Relaxed crystal structures

Sr2FeRuO6 (C2/m), relaxed in r2SCAN:
{"group": "C2/m", "cell": {"a": 9.588, "b": 5.536, "c": 5.574, "beta": 125.54}, "sites": [["Sr", "4i", 0.2501, 0, 0.7514], ["Fe", "2a", 0, 0, 0], ["Ru", "2d", 0, 0.5, 0.5], ["O", "4i", 0.2522, 0, 0.2953], ["O", "8j", 0.0218, 0.2529, 0.7688]]}

Sr2FeRuO6 (P1), relaxed in r2SCAN:
{"group": "P1", "cell": {"a": 5.522, "b": 5.533, "c": 5.534, "alpha": 119.92, "beta": 119.62, "gamma": 90.05}, "sites": [["Sr", "1a", 0, 0, 0], ["Sr", "1a", 0.5, 0.498, 0.9997], ["Fe", "1a", 0.2478, 0.7519, 0.5048], ["Ru", "1a", 0.7513, 0.2486, 0.4984], ["O", "1a", 0.0376, 0.4747, 0.5164], ["O", "1a", 0.4688, 0.0168, 0.4797], ["O", "1a", 0.5051, 0.0231, 0.0034], ["O", "1a", 0.5391, 0.5297, 0.5174], ["O", "1a", 0.9587, 0.9601, 0.4753], ["O", "1a", 0.9979, 0.4757, 0.9914]]}

Sr4Ru2TeO12 (C2/m), relaxed in r2SCAN:
{"group": "C2/m", "cell": {"a": 9.728, "b": 5.528, "c": 9.623, "beta": 108.53}, "sites": [["Sr", "4i", 0.1354, 0, 0.4119], ["Sr", "4i", 0.288, 0, 0.8566], ["Ru", "4i", 0.415, 0, 0.2634], ["Te", "2a", 0, 0, 0], ["O", "4i", 0.1779, 0, 0.1596], ["O", "4i", 0.3879, 0, 0.6504], ["O", "8j", 0.0778, 0.248, 0.9048], ["O", "8j", 0.1234, 0.2486, 0.6318]]}

Sr4Ru2WO12 (R-3), relaxed in r2SCAN:
{"group": "R-3", "cell": {"a": 5.58, "c": 27.02}, "sites": [["Sr", "6c", 0, 0, 0.1369], ["Sr", "6c", 0, 0, 0.2854], ["Ru", "6c", 0, 0, 0.4217], ["W", "3a", 0, 0, 0], ["O", "18f", 0.0035, 0.4632, 0.1212], ["O", "18f", 0.0095, 0.5408, 0.7068]]}

Sr8Ru4WTeO24 (P-1), relaxed in r2SCAN:
{"group": "P-1", "cell": {"a": 5.545, "b": 5.579, "c": 18.395, "alpha": 81.99, "beta": 81.46, "gamma": 60.43}, "sites": [["Sr", "2i", 0.0689, 0.0647, 0.7956], ["Sr", "2i", 0.1385, 0.1476, 0.572], ["Sr", "2i", 0.3594, 0.3523, 0.9283], ["Sr", "2i", 0.4305, 0.4321, 0.7068], ["Ru", "2i", 0.2175, 0.2014, 0.3674], ["Ru", "2i", 0.2851, 0.2967, 0.1316], ["W", "1a", 0, 0, 0], ["Te", "1h", 0.5, 0.5, 0.5], ["O", "2i", 0.0388, 0.09, 0.3155], ["O", "2i", 0.0582, 0.5269, 0.817], ["O", "2i", 0.0794, 0.5541, 0.3239], ["O", "2i", 0.0998, 0.1904, 0.0583], ["O", "2i", 0.1265, 0.6865, 0.5481], ["O", "2i", 0.1578, 0.6742, 0.0652], ["O", "2i", 0.3566, 0.8728, 0.9443], ["O", "2i", 0.387, 0.7803, 0.4202], ["O", "2i", 0.3912, 0.2869, 0.4516], ["O", "2i", 0.4044, 0.9488, 0.1785], ["O", "2i", 0.4418, 0.9415, 0.6852], ["O", "2i", 0.4734, 0.4071, 0.181]]}

Sr8Ru4WTeO24 (P2/m), relaxed in r2SCAN:
{"group": "P2/m", "cell": {"a": 9.699, "b": 5.531, "c": 9.603, "beta": 108.61}, "sites": [["Te", "1a", 0, 0, 0], ["W", "1e", 0.5, 0.5, 0], ["Sr", "2m", 0.1372, 0, 0.4131], ["Sr", "2n", 0.6342, 0.5, 0.4093], ["Sr", "2m", 0.2895, 0, 0.8578], ["Sr", "2n", 0.7856, 0.5, 0.855], ["Ru", "2m", 0.4149, 0, 0.2638], ["Ru", "2n", 0.9138, 0.5, 0.2628], ["O", "2m", 0.1785, 0, 0.16], ["O", "2n", 0.6853, 0.5, 0.1479], ["O", "2m", 0.3868, 0, 0.6494], ["O", "2n", 0.8881, 0.5, 0.6507], ["O", "4o", 0.0792, 0.2473, 0.9058], ["O", "4o", 0.5667, 0.7464, 0.8954], ["O", "4o", 0.1255, 0.2487, 0.6326], ["O", "4o", 0.6232, 0.7487, 0.6302]]}

Sr8Ru4WTeO24 (C2/m), relaxed in r2SCAN:
{"group": "I2/m", "cell": {"a": 9.698, "b": 5.531, "c": 19.205, "beta": 108.63}, "sites": [["Te", "2a", 0, 0, 0], ["W", "2c", 0.5, 0.5, 0], ["Sr", "4i", 0.136, 0, 0.2063], ["Sr", "4i", 0.1356, 0, 0.7049], ["Sr", "4i", 0.2894, 0, 0.9288], ["Sr", "4i", 0.2856, 0, 0.4276], ["Ru", "4i", 0.4153, 0, 0.1318], ["Ru", "4i", 0.4136, 0, 0.6316], ["O", "4i", 0.1788, 0, 0.0799], ["O", "4i", 0.1853, 0, 0.574], ["O", "4i", 0.3864, 0, 0.8246], ["O", "4i", 0.3881, 0, 0.3254], ["O", "8j", 0.0789, 0.2472, 0.9528], ["O", "8j", 0.5668, 0.7464, 0.9478], ["O", "8j", 0.1258, 0.2486, 0.8162], ["O", "8j", 0.6227, 0.7486, 0.8152]]}

Sr4Ru2MoO12 (R-3), relaxed in r2SCAN:
{"group": "R-3", "cell": {"a": 5.57, "c": 26.987}, "sites": [["Sr", "6c", 0, 0, 0.1366], ["Sr", "6c", 0, 0, 0.2858], ["Ru", "6c", 0, 0, 0.4215], ["Mo", "3a", 0, 0, 0], ["O", "18f", 0.0031, 0.4642, 0.1212], ["O", "18f", 0.0089, 0.5387, 0.7068]]}

Sr6TiRu3TaO18 (R3), relaxed in r2SCAN:
{"group": "R3", "cell": {"a": 5.581, "c": 40.847}, "sites": [["Ru", "3a", 0, 0, 0], ["Ru", "3a", 0, 0, 0.4494], ["Ru", "3a", 0, 0, 0.5542], ["Ta", "3a", 0, 0, 0.7249], ["Ti", "3a", 0, 0, 0.2753], ["Sr", "3a", 0, 0, 0.3616], ["Sr", "3a", 0, 0, 0.0907], ["Sr", "3a", 0, 0, 0.8166], ["Sr", "3a", 0, 0, 0.6378], ["Sr", "3a", 0, 0, 0.9133], ["Sr", "3a", 0, 0, 0.1882], ["O", "9b", 0.3336, 0.1999, 0.0282], ["O", "9b", 0.0002, 0.4626, 0.0833], ["O", "9b", 0.6626, 0.8729, 0.138], ["O", "9b", 0.6689, 0.8022, 0.9748], ["O", "9b", 0.0031, 0.5361, 0.9199], ["O", "9b", 0.3374, 0.1292, 0.8654]]}

KSr5Ru3Ta2O18 (R3), relaxed in r2SCAN:
{"group": "R3", "cell": {"a": 5.6, "c": 40.896}, "sites": [["Ru", "3a", 0, 0, 0], ["Ru", "3a", 0, 0, 0.4486], ["Ru", "3a", 0, 0, 0.5527], ["Ta", "3a", 0, 0, 0.724], ["Ta", "3a", 0, 0, 0.2763], ["Sr", "3a", 0, 0, 0.3618], ["Sr", "3a", 0, 0, 0.0896], ["Sr", "3a", 0, 0, 0.8152], ["K", "3a", 0, 0, 0.6385], ["Sr", "3a", 0, 0, 0.9115], ["Sr", "3a", 0, 0, 0.187], ["O", "9b", 0.3269, 0.1894, 0.0285], ["O", "9b", -0.0007, 0.4658, 0.0826], ["O", "9b", 0.6623, 0.8706, 0.1371], ["O", "9b", 0.6684, 0.8168, 0.974], ["O", "9b", 0.0064, 0.5365, 0.9175], ["O", "9b", 0.3379, 0.1308, 0.864]]}

KSr5Ru3Ta2O18 (R3), relaxed in r2SCAN:
{"group": "R3", "cell": {"a": 5.617, "c": 41.819}, "sites": [["Ru", "3a", 0, 0, 0], ["Ru", "3a", 0, 0, 0.446], ["Ru", "3a", 0, 0, 0.5533], ["Ta", "3a", 0, 0, 0.7232], ["Ta", "3a", 0, 0, 0.2766], ["Sr", "3a", 0, 0, 0.3617], ["Sr", "3a", 0, 0, 0.0905], ["Sr", "3a", 0, 0, 0.8191], ["Sr", "3a", 0, 0, 0.6382], ["Sr", "3a", 0, 0, 0.911], ["K", "3a", 0, 0, 0.1866], ["O", "9b", 0.3348, 0.2023, 0.0257], ["O", "9b", 0.0005, 0.4538, 0.0794], ["O", "9b", 0.6545, 0.8869, 0.1338], ["O", "9b", 0.6663, 0.8017, 0.9739], ["O", "9b", -0.0023, 0.5279, 0.9203], ["O", "9b", 0.3399, 0.149, 0.866]]}

BaSr5TiRu3TaO18 (R3), relaxed in r2SCAN:
{"group": "R3", "cell": {"a": 5.598, "c": 41.323}, "sites": [["Ru", "3a", 0, 0, 0], ["Ru", "3a", 0, 0, 0.4476], ["Ru", "3a", 0, 0, 0.5554], ["Ta", "3a", 0, 0, 0.7242], ["Ti", "3a", 0, 0, 0.2762], ["Sr", "3a", 0, 0, 0.3612], ["Sr", "3a", 0, 0, 0.0899], ["Sr", "3a", 0, 0, 0.8166], ["Sr", "3a", 0, 0, 0.6382], ["Sr", "3a", 0, 0, 0.9143], ["Ba", "3a", 0, 0, 0.1896], ["O", "9b", 0.3339, 0.1989, 0.0277], ["O", "9b", 0.0002, 0.4607, 0.0819], ["O", "9b", 0.6596, 0.8758, 0.1361], ["O", "9b", 0.6693, 0.8066, 0.975], ["O", "9b", 0.0027, 0.5226, 0.9208], ["O", "9b", 0.3372, 0.1552, 0.8665]]}

Sr6TiRu3VO18 (R3), relaxed in r2SCAN:
{"group": "R3", "cell": {"a": 5.525, "c": 40.509}, "sites": [["Ru", "3a", 0, 0, 0], ["Ru", "3a", 0, 0, 0.4467], ["Ru", "3a", 0, 0, 0.5523], ["V", "3a", 0, 0, 0.7246], ["Ti", "3a", 0, 0, 0.2744], ["Sr", "3a", 0, 0, 0.36], ["Sr", "3a", 0, 0, 0.0854], ["Sr", "3a", 0, 0, 0.8139], ["Sr", "3a", 0, 0, 0.638], ["Sr", "3a", 0, 0, 0.9122], ["Sr", "3a", 0, 0, 0.1876], ["O", "9b", 0.3384, 0.1937, 0.0278], ["O", "9b", -0.0139, 0.4683, 0.0806], ["O", "9b", 0.6653, 0.8614, 0.1352], ["O", "9b", 0.6681, 0.8097, 0.9736], ["O", "9b", 0.0021, 0.5291, 0.9179], ["O", "9b", 0.3353, 0.1356, 0.8628]]}

Sr6GeRu3SbO18 (P1), relaxed in r2SCAN:
{"group": "P1", "cell": {"a": 5.553, "b": 5.56, "c": 13.916, "alpha": 80.99, "beta": 81.53, "gamma": 61.62}, "sites": [["Sr", "1a", 0, 0, 0], ["Sr", "1a", 0.0854, 0.0764, 0.7128], ["Sr", "1a", 0.278, 0.2853, 0.1817], ["Sr", "1a", 0.3705, 0.3652, 0.885], ["Sr", "1a", 0.5274, 0.5594, 0.3535], ["Sr", "1a", 0.7935, 0.8064, 0.5283], ["Ge", "1a", 0.9268, 0.937, 0.2561], ["Ru", "1a", 0.1442, 0.1682, 0.4476], ["Ru", "1a", 0.6322, 0.6439, 0.1031], ["Ru", "1a", 0.7351, 0.7183, 0.7903], ["Sb", "1a", 0.4419, 0.4401, 0.6172], ["O", "1a", 0.0209, 0.4785, 0.3612], ["O", "1a", 0.0321, 0.9551, 0.3696], ["O", "1a", 0.1391, 0.5755, 0.7175], ["O", "1a", 0.2121, 0.3404, 0.5456], ["O", "1a", 0.254, 0.7495, 0.195], ["O", "1a", 0.2705, 0.8141, 0.5436], ["O", "1a", 0.3826, 0.8402, 0.8497], ["O", "1a", 0.4588, 0.9868, 0.0377], ["O", "1a", 0.4921, 0.0361, 0.3862], ["O", "1a", 0.5274, 0.4558, 0.0368], ["O", "1a", 0.5998, 0.063, 0.6817], ["O", "1a", 0.6641, 0.5388, 0.6831], ["O", "1a", 0.7146, 0.8279, 0.2138], ["O", "1a", 0.7399, 0.3118, 0.5104], ["O", "1a", 0.7889, 0.2871, 0.2082], ["O", "1a", 0.8331, 0.9099, 0.8592], ["O", "1a", 0.8876, 0.3804, 0.8614], ["O", "1a", 0.9799, 0.535, 0.0434]]}

BaSr5TiRu3SbO18 (R3), relaxed in r2SCAN:
{"group": "R3", "cell": {"a": 5.613, "c": 40.957}, "sites": [["Ru", "3a", 0, 0, 0], ["Ru", "3a", 0, 0, 0.4514], ["Ru", "3a", 0, 0, 0.5552], ["Sb", "3a", 0, 0, 0.7248], ["Ti", "3a", 0, 0, 0.2759], ["Sr", "3a", 0, 0, 0.3638], ["Ba", "3a", 0, 0, 0.0892], ["Sr", "3a", 0, 0, 0.8174], ["Sr", "3a", 0, 0, 0.6389], ["Sr", "3a", 0, 0, 0.9141], ["Sr", "3a", 0, 0, 0.1894], ["O", "9b", 0.3401, 0.204, 0.0283], ["O", "9b", 0.0038, 0.4827, 0.0833], ["O", "9b", 0.6583, 0.8587, 0.1404], ["O", "9b", 0.6716, 0.8055, 0.9754], ["O", "9b", 0.0042, 0.5357, 0.9208], ["O", "9b", 0.3379, 0.1313, 0.8667]]}
